Relaxed point defects in Ag2CuPS4 (I-4)

Each is one defect in a periodic cell, named by the atoms that it adds and removes. Nearby atoms may have rearranged, and its site needn't be the most stable one. Unless it was free, the lattice is the bulk crystal's, which may come from another functional.

One interstitial C atom (Ag12CCu6P6S24, charge +2), loosely relaxed in r2SCAN:
49
Lattice="-8.4654 2.8218 -5.0049 -2.8218 8.4654 5.0049 2.8218 8.4654 -5.0049" pbc="T T T"
Ag -5.698 8.364 -7.529
P -2.878 11.271 -7.532
Ag -5.782 14.101 -7.516
S -7.244 6.753 -6.264
S -4.198 10.162 -6.347
S -7.174 12.381 -6.222
Ag -2.798 8.513 -4.983
Cu -5.378 11.574 -4.97
Cu -5.681 16.901 -5.038
Cu -5.704 5.702 -4.935
Ag -8.4 8.594 -4.943
S -3.611 12.45 -3.809
S -6.81 15.392 -3.758
S -6.771 4.144 -3.65
S 1.15 7.126 -3.705
S -4.532 7.21 -3.664
S -0.929 9.707 -3.729
S -6.632 9.843 -3.675
C -5.102 12.927 -3.524
Ag -2.816 5.619 -2.522
P 0.08 8.385 -2.496
P -5.655 8.483 -2.483
Ag -8.545 11.168 -2.513
P -5.861 14.128 -2.461
Ag -2.913 16.907 -2.539
Ag -2.548 10.692 -2.119
S -1.328 1.703 -1.381
S -4.31 3.821 -1.357
S -6.985 7.352 -1.361
S -1.416 13.063 -1.433
S -4.448 15.152 -1.362
S -1.29 7.37 -1.34
S -10.054 9.53 -1.275
S -7.117 13.017 -1.302
S -4.485 9.555 -1.126
Ag -5.28 5.825 -0.325
Ag -0.148 11.387 -0.109
Ag 0.003 0.071 -0.02
Cu -2.739 2.839 -0.015
Cu -2.741 8.554 -0.032
Cu -2.871 14.14 -0.034
Ag -5.753 11.414 0.078
S -1.73 4.412 1.259
S -3.876 7.034 1.32
S -7.47 9.97 1.295
S -1.681 10.021 1.339
S -3.894 12.579 1.292
P -2.84 5.658 2.465
P -2.829 11.284 2.506

One interstitial C atom (Ag12CCu6P6S24), loosely relaxed in r2SCAN:
49
Lattice="-8.4654 2.8218 -5.0049 -2.8218 8.4654 5.0049 2.8218 8.4654 -5.0049" pbc="T T T"
P -2.806 11.268 -7.482
Ag -5.663 14.032 -7.504
Ag -5.531 8.652 -7.375
S -7.172 6.772 -6.374
S -7.142 12.293 -6.304
S -4.107 10.392 -6.189
Ag -2.97 8.455 -5.081
Cu -5.653 16.936 -4.979
Cu -5.8 5.729 -4.897
Cu -6.231 11.635 -4.356
S -0.881 9.625 -3.899
S -6.739 4.067 -3.684
S 1.15 7.056 -3.701
S -6.842 9.584 -3.744
S -6.854 15.507 -3.666
S -4.587 7.154 -3.618
C -5.15 12.889 -3.47
S -3.511 12.793 -3.336
Ag -2.937 10.462 -2.928
Ag -2.714 5.58 -2.593
P 0.069 8.382 -2.568
P -5.729 8.41 -2.46
Ag -8.395 11.346 -2.532
P -5.837 14.205 -2.458
Ag -2.819 16.869 -2.5
S -1.261 1.738 -1.382
S -4.244 3.912 -1.383
S -1.349 7.414 -1.415
S -6.994 7.295 -1.262
S -9.886 9.619 -1.336
S -1.185 13.064 -1.312
S -4.424 15.223 -1.312
S -4.496 9.55 -1.238
S -7.09 13.141 -1.211
Ag -0.16 5.609 -0.186
Ag -5.378 5.751 -0.177
Cu -2.809 8.542 -0.054
Ag 0.058 11.278 -0.106
Cu -2.8 14.118 -0.107
Cu -2.727 2.886 -0.043
Ag -5.755 11.399 -0.011
S -3.844 12.541 1.194
S -1.678 4.345 1.34
S -3.793 6.991 1.333
S -7.367 9.977 1.334
S -1.679 10.011 1.251
P -2.781 11.284 2.44
P -2.74 5.67 2.535
Ag -2.835 8.445 4.969

One interstitial C atom (Ag12CCu6P6S24, charge -2), loosely relaxed in r2SCAN:
49
Lattice="-8.4654 2.8218 -5.0049 -2.8218 8.4654 5.0049 2.8218 8.4654 -5.0049" pbc="T T T"
Ag -5.647 8.564 -7.391
Ag -5.9 13.942 -7.381
S -7.299 6.799 -6.318
S -4.17 10.361 -6.247
S -6.908 12.249 -5.893
Cu -5.832 5.731 -4.968
Ag -3.212 8.41 -5.048
Ag -3.111 14.276 -4.594
Cu -5.333 11.656 -4.53
S -1.026 9.462 -4.221
S 1.122 7.08 -3.752
S -6.835 4.119 -3.712
S -6.617 9.686 -3.696
S -6.825 15.58 -3.712
S -4.647 7.063 -3.565
C -4.704 13.218 -3.542
Ag -1.794 11.279 -2.815
P 0.051 8.522 -2.666
Ag -8.277 11.37 -2.675
S -4.166 11.839 -2.582
P -5.744 14.239 -2.595
P -5.696 2.889 -2.499
Ag -2.809 5.487 -2.495
P -5.769 8.324 -2.371
S -1.367 7.396 -1.559
S -1.362 1.772 -1.459
S -9.895 9.722 -1.438
S -7.115 13.238 -1.365
S -4.509 4.06 -1.26
S -7.191 7.262 -1.346
S -1.154 13.195 -1.278
S -4.478 15.335 -1.308
S -4.633 9.225 -0.951
Ag 0.148 11.306 -0.297
Ag -5.682 11.484 -0.266
Cu -2.885 2.938 -0.086
Cu -2.609 8.563 -0.124
Cu -2.913 14.197 -0.141
Ag -0.041 5.903 -0.042
Cu -8.484 8.611 -0.002
S -3.786 6.937 1.182
S -1.671 10.105 1.221
S -3.905 12.592 1.195
S -1.669 4.373 1.257
S -7.37 10.133 1.306
Ag -5.671 8.368 2.347
P -2.714 5.732 2.449
P -2.839 11.321 2.41
Ag -2.926 8.494 4.925

One interstitial C atom (Ag12CCu6P6S24, charge -3, atomic moments summing to 0.7 μB), loosely relaxed in r2SCAN:
49
Lattice="-8.4654 2.8218 -5.0049 -2.8218 8.4654 5.0049 2.8218 8.4654 -5.0049" pbc="T T T"
P -2.908 11.347 -7.517
Ag -5.641 8.609 -7.438
Ag -5.94 13.703 -7.185
S -7.286 6.813 -6.353
S -4.243 10.441 -6.281
S -7.036 12.142 -5.563
Ag -3.363 8.471 -5.052
Cu -5.865 5.745 -4.955
Ag -3.079 14.24 -4.567
S -1.071 9.508 -4.38
Cu -5.563 11.61 -4.071
S 1.144 7.071 -3.873
S -6.881 4.113 -3.734
S -6.646 9.58 -3.661
S -6.783 15.579 -3.674
S -4.65 7.023 -3.54
C -4.637 13.25 -3.418
P 0.111 8.622 -2.847
Ag -1.782 11.214 -2.813
Ag -8.186 11.56 -2.819
Ag -2.81 16.753 -2.61
Ag -2.754 5.492 -2.456
P -5.667 14.284 -2.528
S -4.114 11.892 -2.385
P -5.8 8.243 -2.333
S -1.346 7.487 -1.698
S -9.792 9.733 -1.556
S -1.356 1.781 -1.473
S -4.538 4.083 -1.296
S -7.209 7.173 -1.317
S -1.106 13.213 -1.343
S -7.081 13.29 -1.311
S -4.477 15.389 -1.203
S -4.702 9.169 -0.901
Ag 0.208 11.384 -0.421
Ag -0.09 5.967 -0.182
Cu -2.579 8.611 -0.228
Ag -5.767 11.451 -0.204
Cu -2.9 14.141 -0.175
Cu -2.896 2.982 -0.121
Cu -8.5 8.601 -0.02
S -3.712 6.921 1.119
S -1.588 4.33 1.24
S -1.683 10.163 1.156
S -3.919 12.592 1.19
S -7.389 10.108 1.313
P -2.634 5.716 2.379
P -2.843 11.325 2.385
Ag -2.871 8.428 4.809

One interstitial C atom (Ag12CCu6P6S24, charge -1, atomic moments summing to 0.6 μB), loosely relaxed in r2SCAN:
49
Lattice="-8.4654 2.8218 -5.0049 -2.8218 8.4654 5.0049 2.8218 8.4654 -5.0049" pbc="T T T"
P -2.794 11.281 -7.481
Ag -5.532 8.708 -7.357
Ag -5.692 14.047 -7.432
S -7.205 6.786 -6.376
S -7.156 12.276 -6.294
S -4.085 10.423 -6.16
Ag -3.022 8.426 -5.098
Ag -8.371 14.125 -5.116
Cu -5.858 5.724 -4.902
Cu -5.7 16.901 -4.944
Cu -6.212 11.62 -4.369
S -0.905 9.61 -3.921
S -6.773 4.072 -3.656
S 1.152 7.055 -3.712
S -6.823 9.574 -3.729
S -4.627 7.129 -3.615
S -6.912 15.526 -3.6
C -5.155 12.933 -3.497
S -3.484 12.771 -3.304
Ag -2.952 10.452 -2.916
Ag -2.698 5.606 -2.663
P 0.067 8.392 -2.591
Ag -8.321 11.375 -2.494
P -5.827 14.159 -2.488
Ag -2.816 16.822 -2.521
P -5.744 8.384 -2.43
S -1.26 1.713 -1.402
S -4.206 3.927 -1.439
S -1.35 7.409 -1.442
S -9.838 9.626 -1.363
S -1.15 13.101 -1.309
S -4.437 15.222 -1.311
S -6.997 7.275 -1.215
S -4.507 9.517 -1.212
S -7.115 13.175 -1.17
Ag -0.163 5.635 -0.167
Cu -2.738 2.863 -0.062
Ag -5.39 5.716 -0.13
Cu -2.742 8.587 -0.072
Ag -5.78 11.398 -0.053
Cu -2.816 14.12 -0.124
S -3.847 12.516 1.169
S -1.678 4.334 1.326
S -3.733 7.014 1.302
S -7.386 9.967 1.331
S -1.64 10.032 1.264
P -2.783 11.28 2.431
P -2.719 5.687 2.52
Ag -2.808 8.418 4.949

One interstitial C atom (Ag12CCu6P6S24, charge +1, atomic moments summing to 0.7 μB), loosely relaxed in r2SCAN:
49
Lattice="-8.4654 2.8218 -5.0049 -2.8218 8.4654 5.0049 2.8218 8.4654 -5.0049" pbc="T T T"
Ag -5.697 8.429 -7.491
P -2.873 11.265 -7.521
Ag -5.72 14.121 -7.525
S -7.243 6.757 -6.277
S -4.192 10.196 -6.332
S -7.18 12.366 -6.304
Ag -2.845 8.465 -5.078
Ag -8.472 8.545 -4.961
Cu 0.02 11.257 -5.003
Cu -5.67 16.894 -5.012
Cu -5.733 5.714 -4.919
Cu -5.526 11.5 -4.894
S -1.026 9.672 -3.755
S -6.773 4.118 -3.667
S 1.113 7.131 -3.719
S -4.534 7.192 -3.66
S -6.671 9.78 -3.702
S -3.576 12.591 -3.73
S -6.838 15.413 -3.737
C -5.158 12.883 -3.57
Ag -2.787 5.608 -2.531
P 0.039 8.403 -2.527
P -5.641 8.477 -2.493
Ag -8.459 11.212 -2.481
P -5.853 14.121 -2.497
Ag -2.893 16.916 -2.533
Ag -2.472 10.888 -2.089
S -1.323 1.71 -1.356
S -4.301 3.837 -1.371
S -4.423 15.15 -1.394
S -6.963 7.366 -1.337
S -1.306 7.373 -1.346
S -9.99 9.547 -1.299
S -7.102 13.053 -1.274
S -1.315 13.094 -1.306
S -4.433 9.578 -1.198
Ag -5.282 5.836 -0.31
Ag -0.084 11.285 -0.106
Cu -2.749 8.566 -0.043
Ag -5.76 11.369 0.022
Cu -2.899 14.149 -0.02
S -1.762 4.369 1.282
S -3.849 7.026 1.334
S -7.45 9.973 1.3
S -3.901 12.549 1.265
S -1.688 10.004 1.355
P -2.814 5.664 2.492
P -2.833 11.28 2.502
Ag -2.821 8.488 4.974

One interstitial C atom (Ag12CCu6P6S24, charge -4), loosely relaxed in r2SCAN:
49
Lattice="-8.4654 2.8218 -5.0049 -2.8218 8.4654 5.0049 2.8218 8.4654 -5.0049" pbc="T T T"
Ag -6.073 7.987 -7.653
P -2.896 11.014 -7.582
S -4.338 9.952 -6.529
S -7.15 12.603 -6.377
S -7.409 6.388 -5.677
Ag -8.035 8.755 -5.411
Cu -5.592 11.376 -5.154
Cu -5.653 16.676 -5.118
Ag -2.813 8.535 -5.016
Cu -5.351 5.816 -4.943
S -6.554 3.934 -3.807
S -1.013 9.855 -3.775
S 1.079 7.291 -3.707
S -6.565 9.828 -3.712
S -4.476 12.829 -3.698
S -6.71 15.323 -3.57
S -4.481 7.341 -3.526
Ag -8.739 5.489 -3.199
S -1.556 4.476 -2.956
Ag -2.863 16.742 -2.591
P 0.048 8.594 -2.53
P -5.559 14.07 -2.461
Ag -2.461 11.543 -2.418
Ag -8.062 11.131 -2.293
Ag -3.626 5.569 -2.151
P -5.746 8.521 -2.204
S -7.37 6.97 -1.659
S -1.329 1.601 -1.563
S -9.909 9.569 -1.426
S -1.116 13.31 -1.434
S -1.221 7.557 -1.344
S -3.914 10.053 -1.21
S -6.748 13.022 -1.15
S -4.244 15.112 -1.192
S -4.626 3.522 -1.12
Cu -2.533 2.731 -0.075
Ag -5.744 5.921 -0.095
Ag -0.452 11.227 -0.02
Cu -2.567 8.824 0.05
Cu -3.158 13.703 0.328
Ag -5.31 11.31 0.351
S -1.741 4.66 0.87
S -3.828 7.129 1.054
S -7.357 9.812 1.193
C -2 12.418 1.172
S -1.387 9.775 1.753
P -2.73 5.803 2.233
P -2.631 11.432 2.453
Ag -2.841 8.532 4.905

One interstitial Co atom (Ag12CoCu6P6S24, charge +3), loosely relaxed in r2SCAN:
49
Lattice="-8.4654 2.8218 -5.0049 -2.8218 8.4654 5.0049 2.8218 8.4654 -5.0049" pbc="T T T"
Ag -5.573 11.145 -9.874
Ag -5.437 8.73 -7.818
S -7.181 6.68 -6.519
S -7.042 12.263 -6.381
S -4.03 10.246 -6.326
Ag -8.099 14.119 -5.279
Cu -5.685 5.654 -5.083
Ag -8.372 8.328 -4.969
Cu -5.575 11.223 -4.954
Ag -2.886 8.539 -4.876
Cu -0.113 11.253 -4.907
S -6.722 4.144 -3.705
S 1.025 7.099 -3.69
S -4.616 7.158 -3.729
S -6.737 9.743 -3.676
S -4.563 12.871 -3.729
S -6.712 15.451 -3.724
S -1.123 9.727 -3.584
Ag -8.531 11.353 -2.643
P -5.578 2.881 -2.519
Ag -8.435 5.717 -2.539
P -5.667 8.434 -2.494
Ag -2.974 11.267 -2.518
P -5.668 14.093 -2.504
Ag -2.941 16.882 -2.514
Ag -2.844 5.759 -2.449
P -0.026 8.432 -2.436
S -6.983 12.999 -1.37
S -4.271 3.963 -1.328
S -6.932 7.351 -1.284
S -4.363 9.515 -1.291
S -9.923 9.581 -1.31
S -4.483 15.264 -1.279
S -1.255 7.324 -1.218
S -1.403 12.896 -1.219
S -1.411 1.571 -1.124
Cu -2.837 14.293 -0.196
Ag -5.575 5.657 0.011
Cu -8.378 8.533 0.017
Cu -2.806 8.469 0.028
Ag -5.57 11.375 -0.03
S -1.788 10.148 1.244
Co -1.576 12.461 1.186
S -1.792 4.336 1.342
S -7.308 10.077 1.267
S -3.91 6.965 1.398
S -3.825 12.528 1.379
P -2.766 5.687 2.538
P -3.023 11.092 2.682

One interstitial Co atom (Ag12CoCu6P6S24, charge +1, atomic moments summing to 2 μB), loosely relaxed in r2SCAN:
49
Lattice="-8.4654 2.8218 -5.0049 -2.8218 8.4654 5.0049 2.8218 8.4654 -5.0049" pbc="T T T"
Ag -5.577 11.217 -9.91
Ag -5.482 8.893 -7.751
S -7.166 6.725 -6.431
S -7.017 12.197 -6.417
S -4.009 10.239 -6.251
Ag -8.019 14.132 -5.453
Cu -5.678 5.664 -5.047
Ag -8.409 8.364 -4.982
Cu -5.637 16.935 -4.976
Ag -2.797 8.461 -4.911
Cu -5.587 11.206 -4.917
Cu -0.045 11.234 -4.949
S 0.96 7.15 -3.799
S -6.714 4.14 -3.678
S -4.598 7.167 -3.713
S -6.751 9.736 -3.663
S -4.596 12.876 -3.731
S -6.809 15.444 -3.681
S -1.134 9.785 -3.58
Ag -8.512 11.313 -2.585
P -5.592 2.865 -2.497
Ag -8.453 5.714 -2.518
Ag -2.863 5.745 -2.469
P -5.657 8.442 -2.486
P -0.037 8.427 -2.495
P -5.71 14.108 -2.514
Ag -2.887 16.957 -2.455
Ag -2.95 11.35 -2.445
S -4.286 3.929 -1.301
S -1.264 7.334 -1.254
S -6.927 7.36 -1.268
S -4.335 9.5 -1.293
S -9.951 9.557 -1.305
S -6.989 13.01 -1.342
S -1.334 13.016 -1.251
S -4.422 15.205 -1.32
S -1.316 1.656 -1.2
Ag -5.664 11.26 -0.105
Ag -5.56 5.647 0.022
Cu -2.791 8.442 0.027
Cu -3.029 14.062 -0.002
Co -1.344 12.491 1.158
S -1.775 4.355 1.317
S -7.369 10.016 1.307
S -1.748 10.069 1.267
S -3.903 6.968 1.391
S -4.014 12.507 1.369
P -2.803 5.665 2.533
P -2.911 11.204 2.554

One interstitial Co atom (Ag12CoCu6P6S24, charge -1, atomic moments summing to 1.8 μB), relaxed in r2SCAN:
49
Lattice="-8.4654 2.8218 -5.0049 -2.8218 8.4654 5.0049 2.8218 8.4654 -5.0049" pbc="T T T"
P -2.826 11.146 -7.568
S -4.241 10.064 -6.505
S -6.951 12.494 -6.439
S -6.931 6.552 -6.291
Cu -5.496 11.336 -5.056
Ag -2.952 14.079 -5.134
Ag -2.749 8.64 -4.995
Ag -8.417 19.497 -5.043
Cu -5.341 5.592 -4.869
S -6.68 15.191 -3.945
S -6.641 4.02 -3.806
S 0.871 7.289 -3.8
S -6.633 9.742 -3.839
S -4.401 7.252 -3.65
S -1.091 9.977 -3.615
S -4.384 12.699 -3.594
S -1.876 4.697 -3.397
Co 0.246 4.537 -3.071
Ag -8.413 16.966 -3.025
Ag -8.342 5.711 -2.761
P 0.047 13.868 -2.664
P -5.594 8.526 -2.554
P -5.584 14.076 -2.626
P 0.054 8.652 -2.499
Ag -8.201 11.136 -2.433
Ag -2.378 11.481 -1.959
Ag -3.265 6.015 -1.727
S -4.402 15.407 -1.561
S -9.943 9.489 -1.512
S -1.248 1.586 -1.366
S -6.923 7.425 -1.422
S -6.833 13.011 -1.375
S -4.374 9.708 -1.347
S -4.472 3.673 -1.23
S -1.115 7.615 -1.2
Ag 0.193 5.648 -0.378
Cu -2.658 2.771 -0.079
Cu -8.543 8.446 -0.09
Cu -2.94 8.501 -0.121
Ag -0.089 10.991 -0.128
S -1.624 12.956 -0.094
Cu -3.503 14.307 0.081
Ag -5.562 11.326 0.201
S -1.501 4.389 0.992
S -3.817 6.757 1.036
S -7.376 9.872 1.254
S -1.645 9.621 1.441
Ag -5.39 8.352 2.216
P -2.593 11.007 2.559

One interstitial Co atom (Ag12CoCu6P6S24, atomic moments summing to 1.1 μB), relaxed in r2SCAN:
49
Lattice="-8.4654 2.8218 -5.0049 -2.8218 8.4654 5.0049 2.8218 8.4654 -5.0049" pbc="T T T"
P -2.825 11.224 -7.565
Ag -5.559 8.483 -7.55
S -7.141 12.428 -6.354
S -7.091 6.741 -6.347
S -4.106 10.2 -6.305
Cu -5.724 16.775 -5.154
Cu -5.623 5.57 -5.058
Ag -2.838 8.36 -5.023
Cu -5.716 11.255 -5.025
Cu -0.093 11.118 -4.921
Ag -8.303 19.35 -4.73
S -4.568 12.801 -3.791
S -6.81 15.318 -3.805
S -6.737 4.094 -3.693
S -4.557 7.086 -3.704
S -6.737 9.674 -3.728
S 0.98 7.136 -3.623
S -1.226 9.707 -3.582
Ag -2.5 5.911 -2.72
Ag -8.473 5.747 -2.559
Ag -8.373 11.391 -2.586
P -5.644 14.113 -2.598
P -5.622 8.418 -2.528
Ag -2.797 11.479 -2.492
P -0.029 8.481 -2.426
Co -2.007 3.093 -2.282
S -4.352 15.354 -1.574
S -4.202 3.799 -1.479
S -9.922 9.568 -1.444
S -4.321 9.566 -1.413
S -6.862 7.304 -1.301
S -6.842 13.012 -1.325
S -1.294 13.128 -1.235
S -1.249 7.434 -1.131
S -1.178 1.532 -0.945
Ag -5.489 5.469 -0.062
Cu -2.955 14.377 -0.149
Ag -0.025 5.481 0.023
Cu -2.949 8.47 0.015
Ag -0.138 11.19 -0.038
Ag -5.625 11.104 0.102
S -3.894 12.679 1.052
S -7.513 9.884 1.184
S -1.857 4.321 1.285
S -3.987 6.934 1.317
S -1.815 9.953 1.339
Ag -5.521 8.821 2.402
P -2.852 5.666 2.484
P -2.807 11.275 2.569

One interstitial Co atom (Ag12CoCu6P6S24, charge +2, atomic moments summing to 2.9 μB), loosely relaxed in r2SCAN:
49
Lattice="-8.4654 2.8218 -5.0049 -2.8218 8.4654 5.0049 2.8218 8.4654 -5.0049" pbc="T T T"
Ag -5.629 11.187 -9.887
Ag -5.481 8.995 -7.818
P -2.795 11.308 -7.458
S -7.165 6.755 -6.513
S -6.95 12.14 -6.52
S -4.03 10.215 -6.207
Ag -7.703 14.249 -5.81
Cu -5.738 5.686 -5.042
Ag -8.401 8.361 -5
Cu -5.751 16.921 -4.961
Ag -2.756 8.409 -4.93
Cu -5.634 11.18 -4.902
Cu -0.06 11.24 -4.948
Ag -2.769 14.102 -4.944
S 0.893 7.11 -3.85
S -6.715 4.094 -3.698
S -4.645 7.204 -3.722
S -4.649 12.87 -3.738
S -6.887 15.418 -3.656
S -6.804 9.75 -3.629
S -1.146 9.788 -3.573
Ag -8.281 5.797 -2.609
Ag -8.552 11.411 -2.618
P -0.04 8.413 -2.516
P -5.677 8.475 -2.467
Ag -2.963 5.818 -2.415
Ag -2.925 11.426 -2.445
P -5.721 14.033 -2.433
Ag -2.927 16.953 -2.408
S -4.321 3.936 -1.28
S -1.261 7.334 -1.253
S -9.926 9.638 -1.33
S -4.333 9.56 -1.319
S -7.021 12.977 -1.271
S -4.397 15.12 -1.282
S -1.312 1.669 -1.188
S -6.92 7.404 -1.203
S -1.236 12.984 -1.148
Cu -2.803 8.465 -0.009
Ag -5.723 11.174 -0.013
Cu -2.977 13.828 0.056
S -1.801 10.151 1.198
Co -0.825 12.302 1.15
S -1.791 4.361 1.332
S -3.929 6.993 1.4
S -7.425 9.963 1.355
S -4.153 12.522 1.436
P -2.764 5.741 2.521
P -2.995 11.24 2.553

One interstitial Fe atom (Ag12Cu6FeP6S24, charge +2, atomic moments summing to 3.8 μB), loosely relaxed in r2SCAN:
49
Lattice="-8.4654 2.8218 -5.0049 -2.8218 8.4654 5.0049 2.8218 8.4654 -5.0049" pbc="T T T"
Ag -5.597 11.247 -9.941
Ag -5.392 9.071 -7.825
S -7.188 6.737 -6.451
S -6.938 12.137 -6.525
S -3.981 10.223 -6.159
Ag -7.819 14.184 -5.762
Cu -5.753 5.652 -5.004
Ag -8.396 8.39 -4.984
Cu -0.052 11.249 -4.964
Ag -2.764 8.345 -4.886
Cu -5.635 11.156 -4.911
Ag -2.779 14.072 -4.922
Cu -5.792 16.91 -4.924
S 0.955 7.085 -3.862
S -4.676 7.203 -3.709
S -4.676 12.863 -3.746
S -6.936 15.391 -3.652
S -6.743 4.113 -3.639
S -1.106 9.745 -3.615
S -6.81 9.759 -3.606
Ag -8.544 11.404 -2.569
Ag -8.34 5.837 -2.537
Ag -2.938 5.837 -2.453
P -0.008 8.388 -2.532
Ag -2.917 11.371 -2.533
Ag -2.936 16.943 -2.466
P -5.606 2.86 -2.435
P -5.681 8.485 -2.443
P -5.731 14.029 -2.434
S -4.292 3.964 -1.296
S -1.247 7.333 -1.269
S -9.941 9.614 -1.332
S -4.319 9.569 -1.316
S -1.274 12.963 -1.256
S -4.394 15.129 -1.305
S -1.344 1.655 -1.228
S -6.914 7.422 -1.166
S -7.016 12.984 -1.244
Cu -2.787 8.466 -0.027
Ag -5.701 11.178 0.005
Cu -2.954 13.857 0.019
S -1.768 10.144 1.214
Fe -0.925 12.427 1.19
S -1.782 4.359 1.308
S -7.445 9.987 1.339
S -3.911 6.993 1.37
S -4.107 12.524 1.427
P -2.769 5.728 2.496
P -2.969 11.222 2.554

One interstitial Fe atom (Ag12Cu6FeP6S24, charge +4), loosely relaxed in r2SCAN:
49
Lattice="-8.4654 2.8218 -5.0049 -2.8218 8.4654 5.0049 2.8218 8.4654 -5.0049" pbc="T T T"
Ag -5.643 11.108 -9.731
Ag -5.613 8.375 -7.607
P -2.783 11.197 -7.491
S -4.176 10.128 -6.407
S -7.172 12.39 -6.341
S -7.035 6.788 -6.192
Cu -5.612 11.303 -5.105
Cu -5.594 5.562 -4.982
Ag -2.916 8.611 -4.935
Cu 0.062 11.156 -4.915
Fe -2.816 5.721 -4.848
Ag -8.442 8.403 -4.839
S -4.437 12.845 -3.881
S -6.769 15.358 -3.943
S -6.655 4.04 -3.698
S -4.306 6.872 -3.742
S -1.102 9.689 -3.657
S -6.61 9.816 -3.734
S 1.007 7.068 -3.62
Ag -8.716 10.931 -2.882
P -5.614 14.104 -2.848
Ag -8.432 5.601 -2.579
Ag -2.815 11.231 -2.533
P -0.088 14.124 -2.502
P -0.024 8.412 -2.43
P -5.633 8.647 -2.388
Ag -2.868 5.603 -2.03
S -6.913 7.411 -1.409
S -6.804 13.098 -1.371
S -1.441 13.06 -1.355
S -4.524 15.254 -1.38
S -10.061 9.567 -1.289
S -4.353 3.726 -1.171
S -4.309 9.659 -1.203
S -1.273 7.389 -1.13
S -1.098 1.694 -1.049
Ag -5.489 5.728 -0.21
Ag -0.134 11.297 -0.197
Cu -8.472 8.478 -0.114
Cu -2.931 14.249 -0.145
Cu -2.797 8.553 0.115
Ag -5.737 11.258 0.11
S -4.258 12.951 1.165
S -3.965 6.988 1.325
S -7.354 9.84 1.341
S -1.808 4.354 1.369
S -1.667 10.061 1.374
Ag -5.36 8.803 2.4
P -2.643 11.197 2.762

One interstitial Fe atom (Ag12Cu6FeP6S24, atomic moments summing to 3.7 μB), loosely relaxed in r2SCAN:
49
Lattice="-8.4654 2.8218 -5.0049 -2.8218 8.4654 5.0049 2.8218 8.4654 -5.0049" pbc="T T T"
Ag -5.493 8.851 -7.87
S -6.962 12.297 -6.47
S -7.151 6.67 -6.38
S -4.066 10.201 -6.299
Ag -8.058 14.208 -5.547
Ag -8.243 8.549 -5.179
Cu -5.655 5.619 -4.996
Cu -5.523 11.301 -4.955
Ag -8.358 19.496 -4.953
Ag -2.756 8.531 -4.93
Cu 0.045 11.26 -4.93
S 0.91 7.162 -3.815
S -6.696 4.067 -3.704
S -4.573 7.201 -3.739
S -6.677 9.793 -3.716
S -4.537 12.938 -3.748
S -6.767 15.428 -3.706
S -1.123 9.885 -3.576
S -1.393 4.037 -3.331
Ag -8.55 5.762 -2.696
Ag -8.37 11.387 -2.56
P -5.586 2.808 -2.498
P -5.679 8.449 -2.52
P -0.005 8.522 -2.533
P -5.648 14.137 -2.492
Ag -2.753 16.804 -2.471
Ag -3.098 11.316 -2.376
Ag -3.026 5.869 -2.241
S -9.804 9.635 -1.473
S -6.987 7.342 -1.378
S -4.343 3.869 -1.25
S -1.232 7.46 -1.278
S -4.426 9.513 -1.274
S -6.928 13.033 -1.317
S -4.377 15.205 -1.256
S -1.324 1.555 -1.112
S -1.682 12.699 -0.882
Ag -5.534 5.75 -0.054
Cu -2.821 8.479 -0.05
Cu -8.483 8.502 -0.027
Ag -5.676 11.283 0.008
Cu -3.199 13.967 0.248
S -1.594 4.494 1.001
S -3.832 6.972 1.273
Fe -1.388 12.33 1.262
S -7.339 9.93 1.364
S -1.849 9.954 1.38
P -2.693 5.613 2.417
P -2.979 11.14 2.633

One interstitial Fe atom (Ag12Cu6FeP6S24, charge -2, atomic moments summing to 2 μB), loosely relaxed in r2SCAN:
49
Lattice="-8.4654 2.8218 -5.0049 -2.8218 8.4654 5.0049 2.8218 8.4654 -5.0049" pbc="T T T"
Ag -6.145 14.058 -7.499
Ag -5.609 8.509 -7.382
S -7.188 6.678 -6.539
S -4.21 10.376 -6.33
S -7.376 12.301 -6.139
Ag -8.287 14.489 -5.121
Cu -5.799 5.691 -5.011
Ag -2.941 8.767 -4.943
Cu -5.685 11.33 -4.934
Ag -2.961 14.415 -4.809
Cu -4.774 16.526 -4.514
S -4.582 7.174 -3.772
S -6.815 9.741 -3.744
S 1.2 7.3 -3.607
S -4.644 12.882 -3.621
S -6.601 15.55 -3.636
S -7.035 4.446 -3.547
S -1.175 9.833 -3.538
P -5.752 3.059 -2.601
P -5.688 8.423 -2.604
Ag -8.698 11.247 -2.58
P -0.085 8.432 -2.491
Ag -2.956 11.343 -2.452
Ag -2.63 4.803 -2.444
P -5.764 14.112 -2.394
Ag -2.814 16.358 -2.169
S -1.429 7.22 -1.52
S -7.048 7.316 -1.525
S -1.296 13.155 -1.495
S -4.417 9.513 -1.401
S -7.15 12.985 -1.362
S -9.825 9.337 -1.342
S -4.601 4.118 -1.096
S -4.638 15.131 -0.995
S -1.514 1.215 -0.759
Cu -2.983 2.804 -0.181
Ag 0.052 5.609 -0.219
Cu -2.714 8.536 -0.2
Ag -10.672 11.278 -0.214
Cu -2.555 14.496 -0.183
Ag -5.636 11.472 -0.082
S -3.626 12.736 0.884
S -1.523 10.085 0.973
S -1.781 4.383 1.133
S -3.767 7.096 1.256
S -6.611 9.729 1.414
P -2.803 11.261 2.118
P -2.737 5.725 2.356
Fe -4.784 10.528 2.366
